Relaxed surfaces of LiNa4F5 (I4/m)

Miller indices refer to the conventional cell with roughly a = 7.1 Å, c = 4.4 Å. A slab's termination, or an adsorbate's site, needn't be the most stable one. Unless it was free, the lattice is the bulk crystal's, which may come from another functional.

A (001) slab (25 F, 5 Li and 20 Na atoms), relaxed in r2SCAN+rVV10:
50
Lattice="7.0517 0 0 0 7.0517 0 0 0 23.8254" pbc="T T F"
F 5.045 0.663 7.402
Na 2.823 1.402 7.396
F 0.663 2.007 7.402
Na 5.65 2.823 7.396
Na 1.402 4.228 7.396
F 6.389 5.045 7.402
Na 4.228 5.65 7.396
F 2.007 6.389 7.402
F 3.526 3.526 7.511
Li 0 0 7.607
F 0 0 9.598
Li 3.526 3.526 9.582
Na 4.945 0.698 9.66
F 2.875 1.511 9.659
Na 0.698 2.107 9.66
F 5.541 2.875 9.659
F 1.511 4.176 9.659
Na 6.353 4.945 9.66
F 4.176 5.541 9.659
Na 2.107 6.353 9.66
Li 0 0 11.913
F 5.068 0.634 11.913
Na 2.839 1.436 11.913
F 0.634 1.984 11.913
Na 5.616 2.839 11.913
F 3.526 3.526 11.913
Na 1.436 4.212 11.913
F 6.418 5.068 11.913
Na 4.212 5.616 11.913
F 1.984 6.418 11.913
F 0 0 14.227
Na 4.945 0.698 14.165
F 2.875 1.511 14.166
Na 0.698 2.107 14.165
F 5.541 2.875 14.166
Li 3.526 3.526 14.243
F 1.511 4.176 14.166
Na 6.353 4.945 14.165
F 4.176 5.541 14.166
Na 2.107 6.353 14.165
Li 0 0 16.219
F 3.526 3.526 16.314
F 5.045 0.663 16.423
Na 2.823 1.402 16.429
F 0.663 2.007 16.423
Na 5.65 2.823 16.429
Na 1.402 4.228 16.429
F 6.389 5.045 16.423
Na 4.228 5.65 16.429
F 2.007 6.389 16.423

A (310) slab (25 F, 5 Li and 20 Na atoms), relaxed in r2SCAN+rVV10:
50
Lattice="4.5027 0 0 2.2513 11.1496 0 0 0 24.0013" pbc="T T F"
F 2.251 6.664 7.426
Na 2.251 0.048 7.514
F 4.503 0.181 7.509
F 4.503 4.293 7.545
Na 2.251 4.398 7.502
Na 4.503 6.668 7.484
Na 2.251 8.968 7.542
F 2.251 2.226 7.573
F 4.503 8.944 7.659
Li 4.503 2.214 7.752
F 4.503 2.206 9.688
Na 2.251 6.711 9.74
F 4.503 6.819 9.72
Li 4.503 8.919 9.74
Na 2.251 2.222 9.778
Na 4.503 4.481 9.787
F 2.251 8.921 9.751
F 4.503 11.02 9.794
Na 2.251 11.119 9.786
F 2.251 4.479 9.896
F 4.503 8.895 11.865
Na 2.251 0.007 12.035
Na 4.503 2.254 12.022
F 2.251 2.36 11.998
Li 2.251 4.46 12.001
F 4.503 4.46 12.001
F 2.251 6.56 12.004
Na 4.503 6.666 11.98
Na 2.251 8.912 11.967
F 4.503 0.025 12.136
F 2.251 4.441 14.106
Na 4.503 4.438 14.214
Na 2.251 6.697 14.224
F 2.251 9.049 14.207
Na 4.503 8.95 14.215
Li 0 0.001 14.261
F 4.503 2.101 14.281
Na 2.251 2.209 14.261
F 4.503 6.714 14.313
F 4.503 11.148 14.25
Li 4.503 6.706 16.25
F 2.251 11.126 16.342
F 2.251 6.693 16.428
Na 4.503 2.252 16.517
Na 2.251 4.522 16.499
F 4.503 4.627 16.457
F 4.503 8.739 16.492
Na 2.251 8.872 16.487
Na 4.503 11.102 16.459
F 2.251 2.256 16.575

A (100) slab (15 F, 3 Li and 12 Na atoms), relaxed in r2SCAN+rVV10:
30
Lattice="4.5027 0 0 0 7.0517 0 0 0 24.925" pbc="T T F"
F 0 0.458 7.432
Na 2.251 0.492 7.468
Na 0 5.496 8.234
F 2.251 5.405 8.323
F 0 3.524 9.022
Li 2.251 3.609 9.175
Na 0 1.421 9.499
F 2.251 1.572 9.457
Na 2.251 6.378 10.36
F 0 6.412 10.462
F 2.251 4.182 11.005
Na 0 4.229 11.089
Na 2.251 2.069 11.724
F 0 1.977 11.778
Li 0 0 12.463
F 2.251 0 12.463
F 0 5.074 13.147
Na 2.251 4.983 13.201
Na 0 2.822 13.837
F 2.251 2.869 13.92
F 0 0.64 14.463
Na 2.251 0.674 14.565
Na 0 5.631 15.426
F 2.251 5.48 15.468
Li 2.251 3.443 15.75
F 0 3.528 15.903
F 2.251 1.646 16.602
Na 0 1.556 16.691
F 0 6.593 17.493
Na 2.251 6.559 17.457

A (110) slab (15 F, 3 Li and 12 Na atoms), relaxed in r2SCAN+rVV10 with the first 10 atoms held:
30
Lattice="4.5027 0 0 2.2513 4.9863 0 0 0 28.9067" pbc="T T F"
Na 4.503 3.016 12.396
F 2.251 3.12 12.43
Li 0 0 13.391
F 2.251 0 13.391
F 4.503 1.867 14.351
Na 2.251 1.97 14.385
F 2.251 4.026 15.257
Na 4.503 3.992 15.361
Na 4.503 0.994 16.407
F 2.251 0.961 16.51
Na 2.251 3.174 7.368
F 4.503 3.393 7.473
F 4.503 0.015 8.468
Li 4.503 4.895 8.611
F 2.251 1.842 9.247
Na 4.503 2.004 9.261
F 4.503 4.006 10.323
Na 2.251 3.994 10.396
Na 2.251 1.018 11.406
F 4.503 0.973 11.509
Na 2.251 3.006 17.394
F 4.503 3.108 17.415
Li 4.503 4.945 18.348
F 4.503 0.014 18.355
F 2.251 1.917 19.424
Na 4.503 1.966 19.435
F 4.503 4.061 20.146
Na 2.251 4.003 20.289
Na 2.251 0.849 21.384
F 4.503 0.88 21.472
